Relaxed structures from a DFT study of interstitial O in amorphous In-Ga-Zn oxide (In:Ga:Zn = 3:2:1)

They can include metastable forms and reference structures, such as a clean host or a free molecule. Learned potentials proposed many of the starting structures, and made any amorphous part.

A periodic cell (Ga24In36O103Zn12), relaxed in r2SCAN:
175
Lattice="13.0886 0 0 0 13.0886 0 0 0 13.0886" pbc="T T T"
O 8.288 9.948 0.038
O 2.97 0.764 0.11
O 5.234 3.022 0.17
O 3.001 10.854 0.165
O 10.648 0.387 0.447
O 3.687 5.365 0.384
Ga 7.586 8.276 0.374
In 12.564 7.313 0.559
O 3.188 8.147 0.554
O 0.136 1.261 0.788
O 10.741 8.33 0.84
O 11.631 5.38 1.14
O 5.424 10.366 1.129
In 7.133 11.541 1.095
O 8.041 4.739 1.189
O 0.465 9.178 1.236
Ga 1.854 1.567 1.326
Zn 4.642 6.891 1.31
Ga 8.423 2.865 1.377
O 10.236 3.128 1.368
O 5.66 0.134 1.467
In 3.723 12.289 1.516
Zn 11.597 1.841 1.725
In 4.239 3.876 1.768
In 0.668 4.705 1.771
O 10.957 10.875 1.815
O 2.168 3.286 1.938
O 7.823 7.606 2.114
Zn 2.114 8.378 2.187
Zn 10.214 12.565 2.284
O 5.49 5.499 2.37
O 0.779 6.689 2.433
Ga 7.26 5.846 2.508
O 8.391 11.988 2.63
O 2.553 0.582 2.707
In 9.855 8.141 2.736
In 12.627 10.158 2.827
In 10.583 4.472 2.891
Zn 4.976 9.667 2.918
Zn 6.094 1.307 3.034
O 7.781 2.288 2.979
O 12.495 3.543 3.055
O 4.026 7.995 3.1
O 11.41 0.677 3.26
O 3.775 11.176 3.312
O 4.691 2.683 3.502
O 10.178 6.292 3.619
O 0.561 11.744 3.733
O 1.262 9.073 3.83
O 11.313 9.039 4.004
O 6.338 10.44 4.11
Ga 12.884 0.226 4.177
O 7.396 5.298 4.265
Ga 7.747 12.058 4.368
O 6.106 13.026 4.383
In 3.064 1.542 4.479
In 0.638 7.103 4.474
Ga 0.1 3.392 4.732
O 9.825 3.6 4.711
In 2.199 10.777 4.73
O 0.877 1.676 4.832
Ga 8.516 2.236 4.817
O 1.094 4.928 4.817
O 4.041 5.373 4.753
Ga 4.007 7.261 4.779
O 8.779 8.268 4.754
O 8.914 0.385 4.916
In 5.732 4.087 4.867
Ga 4.913 11.69 4.966
In 8.926 6.182 5.348
O 3.267 12.75 5.439
O 6.794 2.427 5.543
In 7.004 9.059 5.468
O 5.557 7.524 5.708
In 10.222 9.566 5.685
O 8.474 10.908 5.739
Ga 2.645 4.862 5.813
O 2.414 7.24 5.766
O 4.022 10.161 5.755
O 12.262 13.044 5.943
O 3.101 3.016 6.02
O 12.791 7.401 6.255
O 12.364 3.271 6.387
In 10.221 0.105 6.503
O 1.002 10.386 6.49
Zn 6.011 0.997 6.649
O 10.411 5.511 6.611
Ga 10.553 3.669 6.686
O 9.442 2.192 6.764
O 5.895 12.103 6.79
O 11.057 11.001 6.894
O 5.762 4.657 6.977
In 0.122 1.469 7.142
O 7.844 6.827 7.103
Ga 6.058 6.476 7.169
Ga 12.835 11.549 7.169
In 1.257 8.488 7.26
Ga 11.438 6.85 7.392
Zn 4.942 10.222 7.448
Zn 2.993 12.544 7.361
O 10.264 8.307 7.456
O 6.728 9.447 7.514
O 2.431 4.987 7.685
O 4.171 0.993 7.828
In 7.671 11.409 7.793
O 1.112 12.773 7.818
In 3.345 2.883 8.149
O 9.081 12.932 8.233
O 11.568 1.074 8.369
O 6.622 1.837 8.384
Ga 6.234 3.674 8.52
Zn 0.647 4.99 8.483
In 8.235 8.227 8.639
O 1.369 2.272 8.679
O 2.74 8.354 8.724
O 3.811 11.175 8.687
In 8.685 1.996 8.756
O 10.455 3.679 8.799
O 12.154 5.936 8.792
O 5.365 6.955 8.781
O 12.827 8.591 8.771
In 11.072 9.693 8.994
O 9.025 10.217 9.041
In 3.369 6.325 9.07
O 12.263 11.449 9.096
O 7.874 4.022 9.21
O 0.502 3.242 9.347
O 4.625 3.954 9.417
In 4.969 12.976 9.478
O 6.636 11.772 9.617
Ga 9.398 4.902 9.703
O 9.409 6.736 9.732
Ga 3.144 9.835 9.832
In 10.661 12.693 9.754
In 0.92 12.427 9.976
In 11.64 2.421 10.086
O 2.754 0.219 10.234
O 1.489 5.834 10.202
In 12.944 7.225 10.317
O 9.743 1.404 10.511
O 7.386 8.697 10.535
O 1.628 10.544 10.556
In 5.789 7.443 10.921
O 12.514 0.547 10.955
O 3.995 6.334 11.036
In 7.894 10.774 10.983
O 5.023 1.252 11.051
O 10.799 9.035 11.069
O 4.365 9.256 11.096
O 2.747 3.2 11.437
Zn 1.05 4.103 11.411
Ga 9.946 7.445 11.392
O 9.812 11.701 11.414
Ga 3.204 1.426 11.509
O 6.464 5.392 11.532
O 9.517 4.561 11.621
O 12.262 3.549 11.704
In 4.614 4.314 11.687
O 11.518 6.482 11.763
O 0.801 8.064 11.98
Zn 9.139 0.527 12.255
In 2.412 6.66 12.327
O 7.343 12.488 12.344
Ga 11.178 4.748 12.535
Ga 7.987 5.229 12.471
O 8.593 7.012 12.546
In 1.179 10.11 12.563
O 12.6 11.358 12.554
Ga 12.302 0.071 12.755
In 6.13 1.188 12.769
O 8.011 2.011 12.948
O 0.839 5.448 12.937
In 10.669 10.302 12.899
Ga 4.33 9.506 12.951
O 5.81 7.956 13.068

A periodic cell (Ga24In36O103Zn12), relaxed in HSE06:
175
Lattice="13.0886 0 0 0 13.0886 0 0 0 13.0886" pbc="T T T"
O 8.279 9.947 0.026
O 2.94 0.752 0.114
O 5.212 3.007 0.148
O 2.994 10.842 0.197
O 10.645 0.391 0.432
O 3.698 5.36 0.369
Ga 7.583 8.277 0.367
In 12.566 7.321 0.554
O 3.192 8.137 0.565
O 0.127 1.256 0.784
O 10.754 8.336 0.859
O 11.643 5.38 1.125
O 5.435 10.346 1.133
In 7.123 11.536 1.087
O 8.022 4.739 1.176
O 0.464 9.168 1.238
Ga 1.839 1.571 1.326
Zn 4.646 6.884 1.309
Ga 8.418 2.875 1.378
O 10.225 3.128 1.415
O 5.643 0.126 1.455
In 3.706 12.3 1.522
Zn 11.574 1.817 1.709
In 4.241 3.869 1.748
In 0.67 4.716 1.762
O 11.014 10.909 1.761
O 2.164 3.299 1.897
O 7.824 7.596 2.103
Zn 2.109 8.37 2.196
Zn 10.208 12.548 2.275
O 5.487 5.486 2.366
Ga 7.256 5.838 2.508
O 0.787 6.674 2.463
O 8.383 11.954 2.624
O 2.552 0.6 2.707
In 9.844 8.117 2.733
In 12.62 10.151 2.825
In 10.601 4.47 2.907
Zn 4.962 9.675 2.927
Zn 6.078 1.306 3.037
O 7.767 2.283 2.967
O 12.515 3.591 3.075
O 4.022 7.99 3.122
O 11.416 0.662 3.251
O 3.759 11.185 3.312
O 4.673 2.696 3.501
O 10.125 6.273 3.606
O 1.244 9.075 3.834
O 0.545 11.734 3.75
O 11.241 9.098 3.972
O 6.323 10.428 4.129
Ga 12.88 0.225 4.182
O 7.386 5.296 4.267
Ga 7.736 12.044 4.361
O 6.102 13.006 4.363
In 3.064 1.538 4.484
In 0.707 7.085 4.498
Ga 0.123 3.396 4.74
O 9.82 3.576 4.705
In 2.19 10.773 4.728
O 0.882 1.677 4.825
Ga 8.505 2.222 4.796
O 4.062 5.378 4.808
Ga 4.016 7.264 4.803
O 8.763 8.259 4.772
O 8.905 0.376 4.906
In 5.739 4.08 4.877
O 1.132 4.917 4.873
Ga 4.904 11.695 4.967
In 8.901 6.192 5.354
O 3.274 12.767 5.443
O 6.787 2.413 5.523
In 7.003 9.064 5.479
O 5.565 7.532 5.726
In 10.203 9.57 5.684
O 8.47 10.908 5.736
O 2.428 7.29 5.787
O 4.003 10.189 5.761
Ga 2.685 4.811 5.85
O 12.245 13.065 5.946
O 3.14 2.984 6.052
O 12.796 7.419 6.234
O 12.355 3.258 6.37
In 10.202 0.087 6.485
O 0.998 10.403 6.491
Ga 10.546 3.663 6.647
O 10.408 5.508 6.579
Zn 6.024 0.994 6.676
O 9.457 2.177 6.765
O 5.915 12.1 6.785
O 11.054 11.012 6.861
O 5.803 4.655 6.985
In 0.095 1.469 7.15
O 7.845 6.826 7.127
Ga 6.059 6.476 7.181
Ga 12.823 11.559 7.162
In 1.237 8.514 7.261
Ga 11.441 6.845 7.357
O 10.284 8.311 7.446
Zn 4.949 10.245 7.442
Zn 2.983 12.561 7.368
O 6.736 9.453 7.513
O 2.465 4.989 7.707
In 7.676 11.405 7.799
O 1.095 12.78 7.82
O 4.19 0.973 7.874
In 3.368 2.857 8.185
O 9.093 12.92 8.224
O 11.573 1.082 8.391
O 6.664 1.847 8.37
Ga 6.262 3.669 8.523
Zn 0.66 4.987 8.492
O 1.366 2.314 8.625
In 8.235 8.23 8.642
In 8.711 2.001 8.745
O 2.71 8.371 8.731
O 3.813 11.171 8.704
O 10.467 3.69 8.799
O 12.184 5.974 8.761
O 5.341 6.952 8.781
O 12.837 8.621 8.79
In 11.071 9.69 8.993
O 9.029 10.201 9.031
In 3.347 6.365 9.07
O 12.242 11.452 9.081
O 7.892 4.013 9.229
O 0.52 3.228 9.329
O 4.661 3.899 9.431
In 4.953 12.93 9.505
O 6.642 11.759 9.62
Ga 9.407 4.903 9.702
O 9.409 6.737 9.73
In 10.659 12.7 9.749
Ga 3.132 9.839 9.845
In 0.9 12.424 9.975
In 11.645 2.424 10.082
O 2.715 0.235 10.235
O 1.485 5.846 10.201
In 12.961 7.238 10.307
O 9.748 1.408 10.497
O 7.364 8.698 10.519
O 1.633 10.565 10.577
In 5.779 7.441 10.921
O 12.505 0.541 10.954
O 3.985 6.331 11.025
In 7.901 10.768 10.981
O 5.009 1.17 11.082
O 10.781 9.043 11.067
O 4.344 9.252 11.111
O 2.762 3.191 11.427
Zn 1.071 4.111 11.411
Ga 9.948 7.447 11.38
O 9.811 11.695 11.395
Ga 3.199 1.412 11.52
O 6.461 5.402 11.537
O 9.531 4.589 11.625
O 12.271 3.572 11.673
In 4.616 4.319 11.679
O 11.533 6.508 11.749
O 0.812 8.068 11.98
Zn 9.134 0.533 12.244
In 2.422 6.668 12.333
O 7.351 12.484 12.353
Ga 11.204 4.777 12.509
Ga 7.99 5.245 12.466
O 8.598 7.024 12.539
O 12.609 11.354 12.529
In 1.18 10.111 12.572
Ga 12.299 0.06 12.751
In 6.136 1.183 12.774
O 0.851 5.465 12.94
In 10.677 10.301 12.883
O 8.003 2.01 12.958
Ga 4.325 9.501 12.964
O 5.812 7.949 13.06

A periodic cell (Ga24In36O103Zn12, charge -1, net moment 1 μB), relaxed in r2SCAN:
175
Lattice="13.0886 0 0 0 13.0886 0 0 0 13.0886" pbc="T T T"
O 2.835 0.611 0.101
O 8.283 9.919 0.084
O 2.987 10.767 0.208
O 3.696 5.319 0.308
Ga 7.568 8.247 0.399
O 10.593 0.406 0.489
In 12.543 7.302 0.552
O 3.18 8.093 0.565
O 0.081 1.209 0.835
O 10.723 8.337 0.88
O 11.618 5.406 1.146
In 7.148 11.509 1.135
O 7.993 4.708 1.221
O 0.43 9.142 1.214
O 5.415 10.354 1.153
O 10.248 3.163 1.306
Zn 4.607 6.848 1.322
Ga 1.801 1.48 1.357
Ga 8.438 2.845 1.361
O 5.666 0.094 1.463
In 3.747 12.208 1.503
In 4.24 3.802 1.657
Zn 11.567 1.845 1.772
O 2.16 3.229 1.826
In 0.689 4.697 1.794
O 11.034 10.952 1.781
O 7.758 7.589 2.144
Zn 2.098 8.357 2.191
O 5.443 5.438 2.34
Zn 10.207 12.572 2.336
Ga 7.206 5.819 2.548
O 0.823 6.659 2.489
O 2.606 0.489 2.663
O 8.401 11.941 2.68
In 9.799 8.153 2.762
In 12.631 10.159 2.843
O 7.856 2.16 2.935
In 10.571 4.494 2.87
Zn 4.98 9.601 2.931
Zn 6.127 1.261 3.031
O 12.476 3.599 3.054
O 4.033 7.946 3.123
O 11.389 0.692 3.314
O 4.747 2.64 3.333
O 3.753 11.114 3.325
O 10.048 6.281 3.583
O 1.223 9.1 3.788
O 0.535 11.751 3.798
O 11.232 9.106 3.976
O 6.328 10.431 4.104
Ga 12.912 0.276 4.201
O 7.301 5.279 4.3
In 3.09 1.483 4.399
Ga 7.756 12.047 4.414
O 6.091 13 4.449
O 0.961 1.74 4.541
In 0.782 7.049 4.543
Ga 0.132 3.386 4.717
O 9.767 3.612 4.66
Ga 8.497 2.219 4.799
O 8.762 8.277 4.794
In 2.173 10.734 4.781
In 5.591 4.051 4.896
O 1.198 4.864 4.887
O 3.96 5.416 4.92
Ga 3.999 7.268 4.852
Ga 4.852 11.666 4.882
O 8.914 0.373 4.957
In 8.857 6.183 5.342
O 6.767 2.424 5.475
In 6.985 9.076 5.507
O 3.271 12.74 5.457
O 3.686 2.954 5.728
O 5.582 7.522 5.739
O 2.43 7.621 5.741
In 10.236 9.585 5.714
O 4.076 10.209 5.803
O 8.439 10.874 5.758
O 12.393 0.165 6.004
Ga 2.684 4.549 6
O 12.79 7.475 6.226
O 12.263 3.22 6.276
In 10.313 0.207 6.504
Zn 5.946 1.065 6.572
Ga 10.506 3.693 6.579
O 10.404 5.531 6.554
O 1.017 10.465 6.565
O 9.387 2.239 6.742
O 11.085 11.156 6.732
O 5.825 4.647 7.001
O 5.953 12.237 7.023
O 1.963 2.84 7.086
O 7.866 6.838 7.132
Ga 12.848 11.683 7.148
Ga 6.082 6.454 7.19
Ga 11.48 6.821 7.35
In 1.26 8.534 7.308
In 0.187 1.675 7.364
Zn 2.986 12.65 7.407
O 10.337 8.322 7.479
Zn 4.982 10.344 7.492
O 2.315 5.405 7.601
O 6.744 9.484 7.558
In 7.779 11.41 7.804
O 1.105 12.875 7.909
O 4.103 1.071 7.955
O 9.119 12.973 8.213
O 11.529 1.081 8.374
O 6.609 1.767 8.414
Ga 6.112 3.598 8.513
Zn 0.683 4.789 8.502
In 8.269 8.238 8.644
O 12.217 5.883 8.722
In 8.694 2.023 8.754
O 10.39 3.68 8.814
O 5.395 6.959 8.798
O 2.751 8.453 8.788
O 3.863 11.29 8.758
O 12.882 8.576 8.857
In 2.894 2.512 8.992
In 3.362 6.409 9.033
O 9.111 10.2 9.042
In 11.135 9.655 9.068
O 12.229 11.453 9.061
O 0.552 2.969 9.17
O 7.77 3.98 9.243
In 5.326 13.054 9.241
O 4.54 3.851 9.454
Ga 9.302 4.867 9.721
O 9.386 6.703 9.746
O 6.821 11.746 9.672
In 10.628 12.709 9.761
Ga 3.2 9.931 9.859
In 0.823 12.459 10.022
O 2.334 0.763 10.147
In 11.676 2.456 10.058
O 1.487 5.728 10.262
In 12.947 7.097 10.301
O 9.723 1.424 10.525
O 7.445 8.675 10.564
O 1.718 10.695 10.622
In 5.796 7.468 10.908
O 12.393 0.535 10.989
O 3.987 6.382 10.998
In 7.975 10.728 11.038
O 4.93 0.899 11.075
O 10.765 9.009 11.114
O 4.403 9.287 11.115
O 2.736 3.168 11.299
Zn 1.02 4.086 11.443
Ga 9.924 7.409 11.402
O 9.854 11.681 11.441
Ga 3.219 1.373 11.621
In 4.607 4.352 11.604
O 9.482 4.545 11.645
O 6.456 5.415 11.559
O 12.257 3.535 11.731
O 11.5 6.446 11.765
O 0.791 8.048 11.938
Zn 9.14 0.564 12.255
In 2.397 6.644 12.298
O 7.417 12.476 12.403
Ga 7.966 5.215 12.507
O 12.606 11.353 12.512
Ga 11.143 4.71 12.568
O 8.597 6.987 12.596
In 1.166 10.081 12.557
In 6.142 1.11 12.727
Ga 12.232 0.047 12.786
O 7.96 2.062 12.91
In 10.693 10.281 12.923
O 0.835 5.448 12.97
Ga 4.339 9.457 12.972
O 5.05 2.87 13.069
O 5.793 7.944 13.074

A periodic cell (Ga24In36O103Zn12, charge -1, net moment 1 μB), relaxed in HSE06:
175
Lattice="13.0886 0 0 0 13.0886 0 0 0 13.0886" pbc="T T T"
O 2.824 0.615 0.091
O 8.269 9.923 0.081
O 2.974 10.759 0.229
O 3.698 5.316 0.297
Ga 7.558 8.256 0.403
O 10.595 0.388 0.479
In 12.545 7.311 0.537
O 3.181 8.087 0.574
O 0.081 1.191 0.836
O 10.731 8.332 0.888
O 11.625 5.417 1.131
In 7.133 11.513 1.124
O 7.988 4.711 1.229
O 0.43 9.128 1.224
O 5.414 10.349 1.153
Ga 1.799 1.487 1.349
O 10.245 3.158 1.33
Zn 4.61 6.844 1.313
O 5.647 0.088 1.444
Ga 8.437 2.852 1.359
In 3.733 12.215 1.496
In 4.249 3.803 1.646
Zn 11.549 1.817 1.753
O 2.162 3.24 1.794
In 0.708 4.714 1.788
O 11.044 10.935 1.774
O 7.763 7.586 2.14
Zn 2.092 8.343 2.206
O 5.45 5.438 2.324
Zn 10.201 12.544 2.328
O 0.841 6.647 2.524
O 2.628 0.511 2.648
Ga 7.209 5.816 2.561
O 8.381 11.927 2.672
In 10.596 4.509 2.849
In 9.799 8.132 2.758
O 7.836 2.146 2.915
Zn 4.967 9.61 2.936
In 12.624 10.14 2.851
Zn 6.101 1.256 3.022
O 12.5 3.654 3.062
O 4.029 7.947 3.146
O 11.388 0.673 3.301
O 4.74 2.657 3.334
O 3.738 11.126 3.319
O 9.987 6.257 3.571
O 1.218 9.098 3.807
O 0.519 11.743 3.8
O 11.199 9.113 3.968
O 6.31 10.422 4.125
Ga 12.903 0.274 4.199
O 7.295 5.276 4.314
In 3.088 1.491 4.393
Ga 7.745 12.035 4.409
O 6.088 12.988 4.436
O 0.964 1.736 4.492
O 9.781 3.551 4.591
In 0.819 7.039 4.563
Ga 0.176 3.388 4.703
Ga 8.48 2.188 4.754
O 8.748 8.281 4.805
In 2.162 10.744 4.776
In 5.594 4.038 4.918
O 1.229 4.865 4.92
Ga 4.01 7.271 4.871
Ga 4.835 11.676 4.868
O 8.906 0.362 4.957
O 3.994 5.42 4.955
In 8.825 6.217 5.353
O 6.774 2.416 5.467
In 6.981 9.086 5.521
O 3.274 12.762 5.452
O 3.659 2.946 5.741
In 10.223 9.592 5.712
O 5.588 7.531 5.761
O 2.441 7.607 5.775
O 4.052 10.243 5.807
O 8.434 10.871 5.755
O 12.388 0.194 6.004
Ga 2.714 4.556 6.019
O 12.282 3.22 6.242
O 12.804 7.46 6.222
Ga 10.512 3.676 6.401
In 10.308 0.206 6.495
O 10.392 5.51 6.51
Zn 5.975 1.065 6.598
O 1.001 10.475 6.553
O 9.422 2.246 6.736
O 11.086 11.18 6.674
O 5.845 4.636 7.023
O 5.977 12.24 7.036
O 1.974 2.795 7.092
Ga 12.835 11.695 7.138
Ga 6.076 6.447 7.206
O 7.858 6.841 7.156
Ga 11.471 6.803 7.317
In 1.237 8.562 7.303
In 0.166 1.683 7.381
Zn 2.995 12.674 7.411
O 10.357 8.318 7.46
Zn 4.991 10.377 7.485
O 6.752 9.496 7.557
O 2.363 5.342 7.652
In 7.793 11.411 7.808
O 1.097 12.877 7.902
O 4.133 1.068 7.982
O 9.136 12.97 8.202
O 11.535 1.079 8.394
O 6.66 1.763 8.418
Ga 6.136 3.581 8.533
Zn 0.678 4.796 8.517
O 12.226 5.914 8.703
In 8.258 8.241 8.654
In 8.747 2.053 8.752
O 5.369 6.963 8.8
O 2.72 8.482 8.787
O 3.872 11.298 8.772
O 10.392 3.667 8.914
O 12.888 8.599 8.872
In 2.911 2.509 8.995
In 3.335 6.465 9.035
O 9.119 10.178 9.024
O 12.209 11.45 9.04
In 11.133 9.642 9.079
O 0.55 2.97 9.155
O 7.778 3.98 9.266
In 5.355 13.055 9.254
O 4.576 3.784 9.489
O 6.84 11.744 9.672
Ga 9.302 4.865 9.758
O 9.37 6.704 9.758
In 10.625 12.706 9.759
Ga 3.189 9.953 9.867
In 0.818 12.465 10
O 2.319 0.778 10.141
In 11.688 2.447 10.079
O 1.472 5.751 10.268
In 12.948 7.113 10.295
O 9.729 1.398 10.527
O 7.412 8.687 10.551
O 1.716 10.725 10.639
In 5.783 7.468 10.912
O 12.402 0.513 10.992
O 3.974 6.377 10.988
In 7.975 10.725 11.039
O 4.923 0.863 11.092
O 10.757 9.005 11.118
O 4.371 9.28 11.125
O 2.738 3.166 11.3
Ga 9.921 7.407 11.402
O 9.854 11.655 11.425
Zn 1.031 4.101 11.452
Ga 3.215 1.368 11.612
In 4.607 4.351 11.601
O 6.446 5.431 11.579
O 12.267 3.54 11.74
O 9.479 4.575 11.684
O 11.509 6.459 11.753
O 0.795 8.059 11.938
Zn 9.133 0.561 12.252
In 2.404 6.656 12.299
O 7.414 12.475 12.406
Ga 7.957 5.24 12.526
O 12.599 11.332 12.53
Ga 11.158 4.728 12.554
O 8.59 7.008 12.595
In 1.161 10.084 12.566
In 6.14 1.111 12.726
Ga 12.237 0.028 12.786
O 7.951 2.051 12.925
In 10.691 10.275 12.923
O 0.842 5.48 12.98
Ga 4.329 9.456 12.979
O 5.053 2.873 13.063
O 5.79 7.95 13.068

A periodic cell (Ga24In36O103Zn12, charge -2), relaxed in r2SCAN:
175
Lattice="13.0886 0 0 0 13.0886 0 0 0 13.0886" pbc="T T T"
O 2.854 0.675 0.078
O 5.204 2.97 0.105
O 3.066 10.846 0.216
Ga 7.562 8.332 0.325
O 3.797 5.407 0.38
O 10.655 0.394 0.497
In 12.646 7.333 0.566
O 3.262 8.163 0.643
O 0.125 1.288 0.837
O 10.786 8.309 0.807
O 7.972 4.754 1.128
O 11.676 5.367 1.068
In 7.165 11.55 1.052
O 0.512 9.207 1.207
O 5.523 10.305 1.172
Ga 1.853 1.58 1.343
Ga 8.407 2.934 1.42
Zn 4.733 6.909 1.384
O 5.661 0.135 1.456
O 10.203 3.107 1.589
In 3.728 12.3 1.559
O 2.269 3.313 1.787
In 4.336 3.897 1.76
In 0.75 4.715 1.822
O 10.944 10.82 1.839
Zn 11.638 1.875 1.89
O 7.665 7.832 2.103
Zn 2.149 8.369 2.259
Zn 10.237 12.543 2.281
O 5.617 5.498 2.352
O 0.871 6.723 2.384
Ga 7.433 5.919 2.581
O 8.416 11.916 2.603
O 2.585 0.614 2.724
In 9.761 8.198 2.657
In 12.651 10.14 2.83
O 12.626 3.383 2.949
In 10.708 4.631 2.891
O 7.613 2.446 2.996
Zn 5.096 9.636 2.98
Zn 6.022 1.318 3.057
O 9.355 6.169 3.126
O 4.079 7.991 3.182
O 11.411 0.589 3.328
O 3.843 11.135 3.325
O 4.624 2.702 3.556
O 1.22 9.087 3.837
O 0.555 11.737 3.79
O 11.329 8.887 3.907
Ga 12.91 0.244 4.262
O 11.92 5.58 4.338
O 6.46 10.37 4.256
Ga 7.78 12.025 4.34
O 6.128 12.968 4.325
O 7.173 5.49 4.419
In 0.461 7.016 4.479
In 2.959 1.567 4.573
O 8.855 0.503 4.732
Ga 12.873 3.961 4.705
In 2.229 10.756 4.735
Ga 8.439 2.321 4.785
O 9.643 3.787 4.76
O 1.342 4.889 4.76
O 8.87 8.242 4.79
In 5.704 4.097 4.895
O 4.036 5.367 4.888
Ga 3.897 7.247 4.861
O 0.855 1.636 4.952
Ga 4.945 11.681 4.98
In 8.943 6.059 5.285
O 3.33 12.749 5.436
In 7.005 8.802 5.503
O 6.745 2.429 5.584
O 2.286 7.416 5.734
In 10.384 9.441 5.689
O 8.828 11.148 5.722
O 4.067 10.206 5.806
Ga 2.711 4.662 5.938
O 5.385 7.551 5.88
O 12.181 13.034 6.012
In 10.122 0.009 6.279
O 3.069 2.873 6.275
O 12.238 3.355 6.309
O 12.67 7.632 6.27
Zn 5.964 1.01 6.611
O 1.177 10.527 6.595
O 9.435 2.155 6.725
Ga 10.463 3.69 6.678
O 10.233 5.527 6.783
O 6.021 12.137 6.807
O 11.288 10.758 6.941
O 5.795 4.594 7.05
O 7.777 6.94 7
In 0.155 1.645 7.066
Ga 6.04 6.404 7.201
In 1.252 8.557 7.242
Ga 12.912 11.645 7.189
Ga 11.446 6.799 7.372
Zn 3.033 12.514 7.357
O 10.268 8.251 7.53
O 6.835 9.506 7.469
Zn 5.041 10.286 7.464
O 2.451 5.173 7.685
In 7.829 11.393 7.732
O 4.23 0.954 7.832
O 1.168 12.949 7.787
O 9.234 12.927 8.165
O 11.704 1.145 8.425
O 6.668 1.697 8.466
In 3.038 2.555 8.547
Zn 0.689 4.791 8.512
O 0.933 2.894 8.642
Ga 6.169 3.545 8.554
In 8.302 8.222 8.613
In 8.762 1.963 8.729
O 12.279 5.92 8.724
O 3.938 11.274 8.738
O 10.457 3.675 8.803
O 5.368 6.941 8.805
O 2.745 8.476 8.759
O 12.949 8.66 8.872
In 11.173 9.714 8.955
O 9.123 10.22 9.031
In 3.321 6.441 9.051
O 12.355 11.523 9.107
O 7.854 3.944 9.178
In 5.321 13.077 9.335
O 4.596 3.692 9.505
O 6.844 11.767 9.576
Ga 9.355 4.864 9.698
In 10.74 12.741 9.738
O 9.384 6.695 9.756
Ga 3.194 9.951 9.847
In 0.938 12.623 9.935
O 2.483 0.9 10.007
In 11.764 2.454 10.017
O 1.5 5.747 10.208
In 13.031 7.185 10.289
O 9.799 1.43 10.506
O 7.42 8.706 10.491
O 1.787 10.841 10.624
In 5.803 7.467 10.875
O 12.525 0.604 11.025
O 3.991 6.359 11.007
In 8.035 10.761 10.955
O 4.96 0.95 11.131
O 10.784 9.07 11.054
O 4.364 9.285 11.118
Ga 9.966 7.47 11.381
O 9.905 11.741 11.409
O 2.79 3.256 11.543
O 12.369 3.665 11.543
Zn 1.155 4.196 11.511
O 6.51 5.411 11.459
Ga 3.223 1.465 11.572
O 9.552 4.572 11.62
In 4.65 4.365 11.67
O 11.571 6.535 11.719
O 0.908 8.116 11.928
Zn 9.201 0.565 12.258
O 7.412 12.511 12.324
Ga 11.246 4.809 12.444
In 2.5 6.724 12.393
Ga 8.004 5.268 12.459
O 8.619 7.047 12.561
In 1.233 10.17 12.554
O 12.632 11.387 12.617
Ga 12.309 0.102 12.811
In 6.188 1.176 12.762
In 10.728 10.302 12.891
O 8.05 2.018 12.997
O 0.904 5.524 12.98
O 5.809 7.961 12.994
Ga 4.386 9.501 12.984
O 8.334 9.972 13.057
